Relaxed structures from a DFT study of SiHN(CH3)2 adsorbed on Si-terminated hexagonal MoSi2(10-11)

They can include metastable forms and reference structures, such as a clean host or a free molecule. Learned potentials proposed many of the starting structures, and made any amorphous part.

A slab (C2H7Mo18NSi43), relaxed in rev-vdW-DF2 with the first 27 atoms held:
71
Lattice="10.3614 0 0 -1.1248 10.3002 0 0 0 25" pbc="T T F"
Si 4.466 0.665 6
Si 9.451 2.389 6.018
Si 7.545 4.098 6
Si 2.169 5.822 6.018
Si 0.262 7.532 6
Si 5.248 9.255 6.018
Si 1.502 1.751 6.596
Si 4.58 5.184 6.596
Si 7.659 8.617 6.596
Si 7.383 1.099 7.139
Mo 5.476 2.832 7.148
Si 0.1 4.532 7.139
Mo 8.555 6.265 7.148
Si 3.179 7.965 7.139
Mo 1.273 9.699 7.148
Mo 9.818 0.487 7.717
Mo 2.536 3.92 7.717
Mo 5.614 7.354 7.717
Si 3.408 1.566 8.296
Mo 8.417 3.292 8.287
Si 6.487 4.999 8.296
Mo 1.134 6.726 8.287
Si -0.796 8.433 8.296
Mo 4.213 10.159 8.287
Si 0.491 2.657 8.839
Si 3.57 6.09 8.839
Si 6.649 9.524 8.839
Si 1.391 0.375 9.368
Si 6.372 2.1 9.428
Si 4.45 3.804 9.351
Si 9.433 5.523 9.422
Si 7.554 7.233 9.364
Si 2.16 8.973 9.416
Si 8.775 1.478 10.068
Si 1.48 4.91 10.078
Si 4.562 8.334 10.072
Mo 2.344 2.557 10.485
Mo 5.429 5.969 10.53
Mo 8.503 9.426 10.473
Si 4.282 0.829 10.569
Si 0.075 7.707 10.568
Si 7.336 4.244 10.695
Mo 6.711 0.171 11.188
Mo 9.788 3.633 11.162
Mo 2.488 7.074 11.157
Mo 5.203 3.009 11.606
Mo 8.357 6.517 11.605
Mo 1.06 9.92 11.606
Si 0.312 1.293 11.83
Si 3.366 4.716 11.843
Si 6.486 8.16 11.784
Si 0.384 5.848 12.216
Si 3.46 9.294 12.234
Si 7.627 2.312 12.36
Si 3.154 1.714 12.819
Si 1.506 3.482 12.838
Si 4.424 6.958 12.818
Si -0.926 8.597 12.818
Si 7.708 10.285 12.799
Si 6.403 5.655 12.965
Si 5.769 3.601 13.912
N 7.397 2.7 14.295
H 8.736 4.344 14.365
H 6.292 0.903 14.591
C 8.481 3.46 14.963
C 7.055 1.503 15.109
H 9.372 2.819 15.06
H 7.951 0.882 15.265
H 5.14 3.669 15.273
H 8.145 3.777 15.963
H 6.662 1.832 16.084

A slab (C2H7Mo18NSi43), relaxed in rev-vdW-DF2 with the first 27 atoms held:
71
Lattice="10.3614 0 0 -1.1248 10.3002 0 0 0 25" pbc="T T F"
Si 4.466 0.665 6
Si 9.451 2.389 6.018
Si 7.545 4.098 6
Si 2.169 5.822 6.018
Si 0.262 7.532 6
Si 5.248 9.255 6.018
Si 1.502 1.751 6.596
Si 4.58 5.184 6.596
Si 7.659 8.617 6.596
Si 7.383 1.099 7.139
Mo 5.476 2.832 7.148
Si 0.1 4.532 7.139
Mo 8.555 6.265 7.148
Si 3.179 7.965 7.139
Mo 1.273 9.699 7.148
Mo 9.818 0.487 7.717
Mo 2.536 3.92 7.717
Mo 5.614 7.354 7.717
Si 3.408 1.566 8.296
Mo 8.417 3.292 8.287
Si 6.487 4.999 8.296
Mo 1.134 6.726 8.287
Si -0.796 8.433 8.296
Mo 4.213 10.159 8.287
Si 0.491 2.657 8.839
Si 3.57 6.09 8.839
Si 6.649 9.524 8.839
Si 1.39 0.373 9.374
Si 6.363 2.091 9.421
Si 4.47 3.806 9.364
Si 9.44 5.53 9.438
Si 7.547 7.232 9.371
Si 2.165 8.97 9.428
Si 8.775 1.475 10.085
Si 1.482 4.92 10.087
Si 4.574 8.35 10.081
Mo 2.315 2.565 10.5
Mo 5.457 5.989 10.481
Mo 8.501 9.413 10.478
Si 4.265 0.841 10.574
Si 7.33 4.203 10.575
Si 0.08 7.712 10.568
Mo 6.699 0.193 11.181
Mo 9.755 3.652 11.244
Mo 2.534 7.064 11.178
Mo 5.247 3.046 11.58
Mo 8.374 6.468 11.636
Mo 1.049 9.922 11.614
Si 0.293 1.283 11.838
Si 3.371 4.686 11.826
Si 6.489 8.145 11.826
Si 0.472 5.926 12.235
Si 3.443 9.316 12.236
Si 7.618 2.279 12.388
Si 3.227 1.734 12.825
Si 6.124 5.121 12.795
Si 4.611 6.96 12.841
Si 9.385 8.593 12.834
Si 7.651 10.261 12.795
Si 1.489 3.49 12.883
Si 8.644 4.552 13.393
N 7.894 2.895 14.206
H 9.943 2.317 14.448
H 5.806 3.214 14.536
H 9.272 4.999 14.685
C 9.005 2.324 15.016
C 6.7 2.903 15.088
H 8.758 1.294 15.313
H 6.53 1.885 15.474
H 9.141 2.943 15.917
H 6.873 3.59 15.933

A slab (C2H7Mo18NSi43), relaxed in rev-vdW-DF2 with the first 27 atoms held:
71
Lattice="10.3614 0 0 -1.1248 10.3002 0 0 0 25" pbc="T T F"
Si 4.466 0.665 6
Si 9.451 2.389 6.018
Si 7.545 4.098 6
Si 2.169 5.822 6.018
Si 0.262 7.532 6
Si 5.248 9.255 6.018
Si 1.502 1.751 6.596
Si 4.58 5.184 6.596
Si 7.659 8.617 6.596
Si 7.383 1.099 7.139
Mo 5.476 2.832 7.148
Si 0.1 4.532 7.139
Mo 8.555 6.265 7.148
Si 3.179 7.965 7.139
Mo 1.273 9.699 7.148
Mo 9.818 0.487 7.717
Mo 2.536 3.92 7.717
Mo 5.614 7.354 7.717
Si 3.408 1.566 8.296
Mo 8.417 3.292 8.287
Si 6.487 4.999 8.296
Mo 1.134 6.726 8.287
Si -0.796 8.433 8.296
Mo 4.213 10.159 8.287
Si 0.491 2.657 8.839
Si 3.57 6.09 8.839
Si 6.649 9.524 8.839
Si 1.395 0.369 9.375
Si 6.381 2.087 9.412
Si 4.465 3.811 9.373
Si 9.434 5.532 9.429
Si 7.548 7.238 9.376
Si 2.164 8.969 9.419
Si 8.778 1.478 10.067
Si 1.471 4.912 10.072
Si 4.571 8.337 10.073
Mo 2.365 2.556 10.498
Mo 5.423 5.981 10.487
Mo 8.503 9.425 10.484
Si 4.276 0.837 10.591
Si 7.35 4.26 10.61
Si 0.065 7.701 10.575
Mo 6.701 0.192 11.143
Mo 9.791 3.614 11.175
Mo 2.492 7.071 11.164
Mo 8.341 6.488 11.614
Mo 1.055 9.907 11.619
Mo 5.262 3.058 11.667
Si 0.29 1.26 11.824
Si 3.371 4.74 11.789
Si 6.469 8.149 11.855
Si 7.69 2.346 12.217
Si 0.37 5.864 12.236
Si 3.472 9.254 12.205
Si 8.759 0.019 12.845
Si 1.476 3.532 12.797
Si 6.311 5.257 12.843
Si 4.559 6.917 12.83
Si 9.376 8.603 12.823
Si 2.984 1.662 12.864
Si 4.693 3.09 14.104
H 5.98 0.551 14.274
H 3.977 4.173 14.845
C 6.016 0.914 15.309
N 5.371 2.211 15.419
H 7.076 0.964 15.621
H 5.507 0.174 15.955
C 5.347 2.718 16.784
H 4.837 3.688 16.828
H 6.375 2.845 17.171
H 4.82 2.012 17.451
